Relaxed structures: P21/c NdCuS2(001) on I-42d CuGaS2(101)

2 cells of NdCuS2(001) on 3 of CuGaS2(101), with [100] along [11-1]; the film is strained by +1.2% and −1.0% in the plane and −0.1% along its normal. The learned potential PET-MAD placed the film on the substrate, for up to three pairs of terminations. DFT then relaxed up to 6 Å on each side of the interface, with the rest of the substrate held and the rest of the film rigid, and the same atoms of each slab alone.

The interface (58 Cu, 30 Ga, 28 Nd and 116 S atoms), relaxed in r2SCAN+rVV10:
232
Lattice="-2.6528 5.8653 0 -13.2638 -5.8653 0 0 0 61.44" pbc="T T F"
S -12.258 1.563 6.966
S -6.952 1.563 6.966
S -1.647 1.563 6.966
Cu -13.337 -5.598 7.521
Cu -10.684 0.267 7.521
Cu -5.378 0.267 7.521
Cu -13.569 -3.011 8.173
Cu -8.263 -3.011 8.173
Cu -5.611 2.854 8.173
S -14.495 -0.915 8.473
S -9.19 -0.915 8.473
S -3.884 -0.915 8.473
Ga -13.179 0.956 8.924
Ga -7.873 0.956 8.924
Ga -2.568 0.956 8.924
S -11.903 -3.18 9.629
S -9.251 2.685 9.629
S -3.945 2.685 9.629
Ga -10.619 -1.379 10.219
Ga -5.313 -1.379 10.219
Ga -2.66 4.486 10.219
S -11.946 0.38 10.803
S -6.64 0.38 10.803
S -1.335 0.38 10.803
Cu -13.263 -3.727 11.38
Cu -10.61 2.138 11.38
Cu -5.305 2.138 11.38
S -14.588 -1.967 11.98
S -9.282 -1.967 11.98
S -6.629 3.899 11.98
Cu -13.264 -0.2 12.571
Cu -7.958 -0.2 12.571
Cu -2.653 -0.2 12.571
S -11.937 -4.301 13.161
S -9.285 1.565 13.161
S -3.979 1.565 13.161
Ga -10.611 -2.533 13.754
Ga -7.958 3.332 13.754
Ga -2.653 3.332 13.754
S -11.94 -0.767 14.346
S -6.634 -0.767 14.346
S -3.982 5.098 14.346
Ga -13.264 -4.866 14.937
Ga -10.611 0.999 14.937
Ga -5.306 0.999 14.937
S -9.285 -3.099 15.531
S -6.632 2.767 15.531
S -1.326 2.767 15.531
Cu -13.264 -1.333 16.12
Cu -7.958 -1.333 16.12
Cu -5.306 4.532 16.12
S -14.588 0.433 16.712
S -9.282 0.433 16.712
S -3.977 0.433 16.712
Cu -10.611 -3.666 17.303
Cu -7.958 2.199 17.303
Cu -2.653 2.199 17.303
S -11.937 -1.901 17.892
S -6.632 -1.901 17.892
S -3.979 3.964 17.892
Ga -10.611 -0.134 18.486
Ga -5.306 -0.134 18.486
Ga -2.653 5.732 18.486
S -11.94 1.633 19.078
S -6.634 1.633 19.078
S -1.329 1.633 19.078
Ga -13.264 -2.466 19.669
Ga -7.958 -2.466 19.669
Ga -5.306 3.399 19.669
S -14.59 -0.699 20.263
S -9.285 -0.699 20.263
S -3.979 -0.699 20.263
Cu -13.264 1.066 20.852
Cu -7.958 1.066 20.852
Cu -2.653 1.066 20.852
S -11.935 -3.033 21.444
S -9.282 2.832 21.444
S -3.977 2.832 21.444
Cu -10.611 -1.267 22.035
Cu -5.306 -1.267 22.035
Cu -2.653 4.599 22.035
S -11.937 0.499 22.624
S -6.632 0.499 22.624
S -1.326 0.499 22.624
Ga -13.264 -3.599 23.218
Ga -10.611 2.266 23.218
Ga -5.306 2.266 23.218
S -14.593 -1.833 23.809
S -9.287 -1.833 23.809
S -6.634 4.032 23.809
Ga -13.28 -0.057 24.418
Ga -7.957 -0.066 24.387
Ga -2.623 -0.082 24.413
S -9.303 1.678 24.987
S -3.93 1.696 24.986
S -11.991 -4.189 25.052
Cu -8.007 3.456 25.515
Cu -10.661 -2.399 25.557
Cu -2.602 3.451 25.648
S -6.605 -0.627 26.118
S -12.002 -0.67 26.213
S -3.931 5.253 26.219
Cu -10.61 1.055 26.757
Cu -5.211 1.074 26.779
Cu -13.229 -4.737 26.968
S -6.491 2.933 27.131
S -9.296 -3.031 27.259
S -1.369 2.882 27.523
Ga -7.976 -1.25 27.852
Ga -2.73 -1.087 27.912
Ga -13.229 -1.243 28.07
S -9.266 0.468 28.474
S -4.057 0.582 28.678
Ga -7.931 2.254 28.712
S -14.581 0.485 28.816
Ga -10.447 -3.615 29.14
Ga -2.746 2.343 29.294
S -6.423 -1.772 29.404
S -11.84 -1.895 29.74
S -4.193 4.186 29.852
S -11.533 1.5 30.602
S -6.827 1.885 30.664
Cu -6.394 4.129 30.877
S -1.998 2.089 31.443
Nd -13.262 -5.792 31.652
Nd -9.194 2.845 31.937
Cu -9.59 -3.145 32.341
S -8.685 -0.995 32.267
Nd -11.457 -0.737 32.366
Nd -4.763 2.033 32.524
S -11.747 -3.594 32.629
S -4.869 -0.708 32.571
Cu -6.917 -0.267 33.582
S -14.062 -0.817 33.681
S -4.189 4.673 33.737
S -7.3 1.973 33.933
Cu -13.295 -2.853 34.008
S -10.823 1.648 33.967
Cu -8.683 -1.931 34.41
Cu -1.907 0.711 34.911
Nd -4.069 -1.468 35.241
Nd -10.665 -4.367 35.275
S -4.005 1.474 35.429
S -10.684 -1.49 35.513
S -13.515 -3.997 35.911
S -6.838 -1.085 35.872
Nd -2.404 3.83 35.901
Nd -9 0.818 35.987
Cu -12.48 -2.206 36.916
Cu -5.848 0.727 36.916
S -13.806 -0.398 37.313
S -11.355 1.985 37.321
S -7.174 2.534 37.313
S -4.723 4.918 37.321
Cu -10.026 -2.07 37.714
Cu -3.394 0.863 37.714
Nd -13.485 -5.121 38.66
Nd -6.853 -2.188 38.66
S -9.019 -0.279 38.824
S -2.387 2.654 38.824
S -11.883 -2.785 39.182
S -5.251 0.147 39.182
Nd -11.842 0.079 39.356
Nd -5.21 3.011 39.356
Cu -13.898 -2.331 40.292
Cu -7.266 0.601 40.292
S -8.562 -3.305 40.704
S -1.93 -0.373 40.704
S -14.332 -0.12 40.686
S -7.701 2.813 40.686
Cu -8.997 -1.094 41.099
Cu -2.365 1.839 41.099
Nd -11.05 -3.51 42.034
Nd -4.418 -0.578 42.034
S -11.013 -0.643 42.211
S -4.381 2.29 42.211
S -13.872 -3.151 42.565
S -7.24 -0.219 42.565
Nd -9.408 1.695 42.727
Nd -2.776 4.627 42.727
Cu -12.864 -1.357 43.674
Cu -6.232 1.575 43.674
S -9.086 -3.032 44.078
S -2.454 -0.099 44.078
S -14.19 0.45 44.07
S -7.558 3.383 44.07
Cu -10.41 -1.221 44.471
Cu -3.778 1.711 44.471
Nd -13.869 -4.272 45.417
Nd -7.237 -1.339 45.417
S -9.403 0.57 45.581
S -2.771 3.502 45.581
S -12.267 -1.937 45.94
S -5.635 0.996 45.94
Nd -12.226 0.927 46.113
Nd -5.594 3.86 46.113
Cu -14.282 -1.483 47.049
Cu -7.65 1.45 47.049
S -12.064 -5.136 47.443
S -5.432 -2.204 47.443
S -8.946 -2.456 47.461
S -2.314 0.476 47.461
Cu -9.381 -0.245 47.856
Cu -2.749 2.687 47.856
Nd -11.41 -2.658 48.831
Nd -4.778 0.274 48.831
S -11.388 0.19 48.985
S -4.756 3.123 48.985
S -14.254 -2.311 49.325
S -7.622 0.622 49.325
Nd -9.821 2.519 49.532
Nd -3.189 5.452 49.532
Cu -13.263 -0.549 50.476
Cu -6.631 2.384 50.476
S -11.963 -4.555 50.881
S -5.331 -1.623 50.881
S -9.394 -2.172 51.03
S -2.762 0.76 51.03
Cu -10.795 -0.366 51.205
Cu -4.163 2.566 51.205
Nd -14.163 -3.314 52.347
Nd -7.531 -0.381 52.347
S -9.906 1.247 52.555
S -3.274 4.179 52.555
S -12.613 -0.998 52.681
S -5.981 1.935 52.681
Cu -14.903 -0.206 52.769
Cu -8.271 2.727 52.769
Nd -10.11 -4.077 52.971
Nd -3.478 -1.144 52.971
S -12.519 -4.418 54.326
S -5.888 -1.485 54.326

The strained slab of P21/c NdCuS2(001) alone (28 Cu, 28 Nd and 56 S atoms), relaxed in r2SCAN+rVV10:
112
Lattice="-2.6528 5.8653 0 -13.2638 -5.8653 0 0 0 38.4" pbc="T T F"
S -11.063 1.094 7.412
S -4.431 4.027 7.412
Cu -9.584 -3.341 8.695
Cu -2.952 -0.408 8.694
Nd -9.305 2.718 8.744
Nd -2.673 5.651 8.744
S -8.593 -1.194 8.957
S -1.962 1.739 8.957
S -11.719 -3.622 9.163
S -5.087 -0.69 9.163
Nd -11.321 -0.792 9.42
Nd -4.689 2.14 9.42
Cu -13.557 -3.194 10.456
Cu -6.926 -0.261 10.456
S -13.956 -0.946 10.601
S -7.324 1.987 10.601
S -10.782 1.647 10.837
S -4.15 4.58 10.837
Cu -8.689 -1.984 11.13
Cu -2.057 0.948 11.13
Nd -10.709 -4.392 12.046
Nd -4.077 -1.459 12.046
S -10.64 -1.525 12.283
S -4.008 1.407 12.283
S -13.483 -4.034 12.668
S -6.851 -1.101 12.668
Nd -8.982 0.791 12.818
Nd -2.35 3.724 12.818
Cu -12.475 -2.238 13.728
Cu -5.843 0.695 13.728
S -13.801 -0.43 14.125
S -11.35 1.953 14.133
S -7.169 2.503 14.125
S -4.718 4.886 14.133
Cu -10.021 -2.102 14.526
Cu -3.389 0.831 14.526
Nd -13.48 -5.153 15.472
Nd -6.848 -2.22 15.472
S -9.014 -0.311 15.635
S -2.382 2.622 15.635
S -11.877 -2.817 15.994
S -5.246 0.116 15.994
Nd -11.837 0.047 16.168
Nd -5.205 2.98 16.168
Cu -13.893 -2.363 17.104
Cu -7.261 0.569 17.104
S -8.557 -3.337 17.515
S -1.925 -0.404 17.515
S -14.327 -0.151 17.498
S -7.696 2.781 17.498
Cu -8.992 -1.126 17.911
Cu -2.36 1.807 17.911
Nd -11.044 -3.542 18.846
Nd -4.413 -0.61 18.846
S -11.008 -0.674 19.023
S -4.376 2.258 19.023
S -13.867 -3.183 19.377
S -7.235 -0.251 19.377
Nd -9.403 1.663 19.539
Nd -2.771 4.596 19.539
Cu -12.859 -1.389 20.486
Cu -6.227 1.543 20.486
S -9.081 -3.063 20.89
S -2.449 -0.131 20.89
S -14.185 0.419 20.882
S -7.553 3.351 20.882
Cu -10.405 -1.253 21.283
Cu -3.773 1.679 21.283
Nd -13.864 -4.304 22.229
Nd -7.232 -1.371 22.229
S -9.398 0.538 22.393
S -2.766 3.471 22.393
S -12.261 -1.968 22.752
S -5.63 0.964 22.752
Nd -12.221 0.896 22.925
Nd -5.589 3.828 22.925
Cu -14.276 -1.515 23.861
Cu -7.645 1.418 23.861
S -12.059 -5.168 24.255
S -8.941 -2.488 24.273
S -5.427 -2.235 24.255
S -2.309 0.444 24.273
Cu -9.376 -0.277 24.668
Cu -2.744 2.656 24.668
Nd -11.405 -2.69 25.643
Nd -4.773 0.242 25.643
S -11.383 0.158 25.797
S -4.751 3.091 25.797
S -14.249 -2.343 26.137
S -7.617 0.59 26.137
Nd -9.816 2.487 26.344
Nd -3.184 5.42 26.344
Cu -13.258 -0.581 27.288
Cu -6.626 2.352 27.288
S -11.958 -4.587 27.693
S -5.326 -1.655 27.693
S -9.389 -2.204 27.842
S -2.757 0.729 27.842
Cu -10.79 -0.398 28.017
Cu -4.158 2.534 28.017
Nd -14.158 -3.346 29.159
Nd -7.526 -0.413 29.159
S -9.901 1.215 29.367
S -3.269 4.148 29.367
S -12.608 -1.03 29.492
S -5.976 1.903 29.492
Cu -14.898 -0.238 29.581
Cu -8.266 2.695 29.581
Nd -10.105 -4.109 29.784
Nd -3.473 -1.176 29.784
S -12.514 -4.449 31.138
S -5.882 -1.517 31.138

The interface (58 Cu, 30 Ga, 28 Nd and 116 S atoms), relaxed in r2SCAN+rVV10:
232
Lattice="-2.6528 5.8653 0 -13.2638 -5.8653 0 0 0 61.44" pbc="T T F"
S -14.59 -0.834 6.908
S -9.284 -0.834 6.908
S -3.979 -0.834 6.908
S -11.998 -3.13 7.896
S -9.345 2.735 7.896
S -4.04 2.735 7.896
Ga -13.644 0.771 8.034
Ga -8.339 0.771 8.034
Ga -3.034 0.771 8.034
Ga -10.619 -1.472 8.588
Ga -5.313 -1.472 8.588
Ga -2.661 4.394 8.588
S -11.863 0.371 9.317
S -6.557 0.371 9.317
S -1.252 0.371 9.317
Cu -13.165 -3.69 9.777
Cu -10.512 2.175 9.777
Cu -5.207 2.175 9.777
S -14.603 -1.992 10.418
S -9.297 -1.992 10.418
S -6.644 3.873 10.418
Cu -13.297 -0.219 10.999
Cu -7.991 -0.219 10.999
Cu -2.686 -0.22 10.999
S -11.937 -4.296 11.611
S -9.284 1.569 11.611
S -3.979 1.569 11.611
Ga -10.611 -2.533 12.2
Ga -7.958 3.332 12.2
Ga -2.653 3.332 12.2
S -11.94 -0.767 12.792
S -6.634 -0.767 12.792
S -3.982 5.098 12.792
Ga -13.264 -4.866 13.383
Ga -10.611 0.999 13.383
Ga -5.306 0.999 13.383
S -9.285 -3.099 13.977
S -6.632 2.767 13.977
S -1.326 2.767 13.977
Cu -13.264 -1.333 14.566
Cu -7.958 -1.333 14.566
Cu -5.306 4.532 14.566
S -14.588 0.433 15.158
S -9.282 0.433 15.158
S -3.977 0.433 15.158
Cu -10.611 -3.666 15.749
Cu -7.958 2.199 15.749
Cu -2.653 2.199 15.749
S -11.937 -1.901 16.338
S -6.632 -1.901 16.338
S -3.979 3.964 16.338
Ga -10.611 -0.134 16.932
Ga -5.306 -0.134 16.932
Ga -2.653 5.732 16.932
S -11.94 1.633 17.524
S -6.634 1.633 17.524
S -1.329 1.633 17.524
Ga -13.264 -2.466 18.115
Ga -7.958 -2.466 18.115
Ga -5.306 3.399 18.115
S -14.59 -0.699 18.709
S -9.285 -0.699 18.709
S -3.979 -0.699 18.709
Cu -13.264 1.066 19.298
Cu -7.958 1.066 19.298
Cu -2.653 1.066 19.298
S -11.935 -3.033 19.89
S -9.282 2.832 19.89
S -3.977 2.832 19.89
Cu -10.611 -1.267 20.481
Cu -5.306 -1.267 20.481
Cu -2.653 4.599 20.481
S -11.937 0.499 21.07
S -6.632 0.499 21.07
S -1.326 0.499 21.07
Ga -13.264 -3.599 21.664
Ga -10.611 2.266 21.664
Ga -5.306 2.266 21.664
S -14.593 -1.833 22.256
S -9.287 -1.833 22.256
S -6.634 4.032 22.256
Ga -13.264 -0.067 22.847
Ga -7.958 -0.067 22.847
Ga -2.653 -0.067 22.847
S -11.937 -4.165 23.441
S -9.285 1.701 23.441
S -3.979 1.701 23.441
Cu -10.611 -2.4 24.03
Cu -7.958 3.466 24.03
Cu -2.653 3.466 24.03
S -6.625 -0.64 24.592
S -3.974 5.246 24.623
S -11.952 -0.654 24.659
Cu -13.245 -4.731 25.238
Cu -10.589 1.093 25.233
Cu -5.326 1.134 25.172
S -9.3 -3.017 25.813
S -6.595 2.916 25.776
S -1.335 2.895 25.804
Ga -7.938 -1.265 26.34
Ga -2.686 -1.129 26.395
Ga -13.285 -1.227 26.455
S -9.197 0.543 26.971
S -14.597 0.564 27.031
S -4.065 0.59 26.97
Ga -2.753 2.377 27.532
Ga -7.765 2.272 27.629
Ga -10.577 -3.567 27.657
S -6.465 -1.743 28.041
S -3.996 4.2 28.168
S -11.921 -1.805 28.279
Cu -10.795 0.166 28.447
Cu -0.193 0.216 28.746
Cu -5.215 0.055 28.868
Cu -7.838 -3.053 28.953
S -1.718 1.866 29.392
S -6.787 1.555 29.507
S -12.091 1.616 29.581
Cu -5.474 3.371 29.581
Cu -12.891 -3.229 29.681
S -4.189 -1.005 30.574
S -12.351 -5.208 30.782
Nd -2.048 0.365 31.801
Nd -8.879 -2.575 31.949
Cu -11.943 -3.135 32.036
S -11.039 -0.881 32.115
S -4.294 2.282 32.22
Cu -5.192 0.112 32.3
Nd -7.048 2.6 32.356
S -7.385 -0.289 32.485
S -14.088 -3.186 32.825
Nd -13.772 -0.52 32.86
Cu -9.272 0.161 33.666
S -9.649 2.392 33.774
Cu -2.812 3.136 33.797
S -10.524 -3.788 33.91
S -3.845 -0.896 33.969
S -3.121 5.37 33.997
Cu -10.995 -1.522 34.393
Cu -4.425 1.348 34.426
Nd -6.377 -1.056 35.286
Nd -13.074 -3.97 35.386
S -6.397 1.805 35.538
S -12.958 -1.081 35.604
S -9.223 -0.7 35.893
Nd -11.338 1.247 36.013
S -2.607 2.234 35.985
Nd -4.764 4.131 36.074
Cu -14.834 -1.837 36.983
Cu -8.202 1.096 36.983
S -11.056 -3.511 37.387
S -6.875 -2.962 37.379
S -4.424 -0.578 37.387
S -0.243 -0.029 37.379
Cu -12.38 -1.701 37.78
Cu -5.748 1.232 37.78
Nd -9.207 -1.819 38.726
Nd -2.575 1.114 38.726
S -11.373 0.09 38.89
S -4.741 3.023 38.89
S -14.236 -2.416 39.249
S -7.604 0.517 39.249
Nd -14.196 0.448 39.422
Nd -7.564 3.381 39.422
Cu -9.62 0.971 40.358
Cu -2.988 3.903 40.358
S -10.916 -2.936 40.77
S -7.402 -2.683 40.752
S -4.284 -0.003 40.77
S -0.77 0.25 40.752
Cu -11.351 -0.724 41.166
Cu -4.719 2.208 41.166
Nd -13.403 -3.141 42.1
Nd -6.771 -0.208 42.1
S -13.366 -0.273 42.278
S -6.734 2.659 42.278
S -9.594 0.151 42.632
S -2.962 3.083 42.632
Nd -9.109 -3.801 42.793
Nd -2.477 -0.869 42.793
Cu -15.218 -0.988 43.74
Cu -8.586 1.945 43.74
S -11.44 -2.662 44.145
S -7.259 -2.113 44.137
S -4.808 0.27 44.145
S -0.627 0.82 44.137
Cu -12.763 -0.852 44.538
Cu -6.131 2.081 44.538
Nd -9.59 -0.97 45.483
Nd -2.958 1.962 45.483
S -11.757 0.939 45.647
S -5.125 3.872 45.647
S -14.62 -1.567 46.006
S -7.988 1.365 46.006
Nd -11.927 -4.569 46.18
Nd -5.295 -1.636 46.18
Cu -10.003 1.819 47.116
Cu -3.372 4.752 47.116
S -11.3 -2.087 47.528
S -7.785 -1.834 47.51
S -4.668 0.845 47.528
S -1.153 1.099 47.51
Cu -11.735 0.124 47.923
Cu -5.103 3.057 47.923
Nd -13.764 -2.289 48.897
Nd -7.132 0.644 48.897
S -13.742 0.56 49.051
S -7.11 3.492 49.051
S -9.976 0.991 49.391
S -3.344 3.924 49.391
Nd -9.522 -2.977 49.598
Nd -2.89 -0.044 49.598
Cu -15.617 -0.18 50.543
Cu -8.985 2.753 50.543
S -7.685 -1.253 50.948
S -1.053 1.679 50.948
S -11.747 -1.803 51.096
S -5.115 1.13 51.096
Cu -13.149 0.003 51.271
Cu -6.517 2.936 51.271
Nd -9.885 -0.012 52.414
Nd -3.253 2.921 52.414
S -12.26 1.616 52.622
S -5.628 4.549 52.622
S -14.966 -0.629 52.747
S -8.335 2.304 52.747
Cu -7.972 -2.769 52.835
Cu -1.34 0.163 52.835
Nd -12.464 -3.707 53.038
Nd -5.832 -0.775 53.038
S -8.241 -1.116 54.392
S -1.609 1.817 54.392
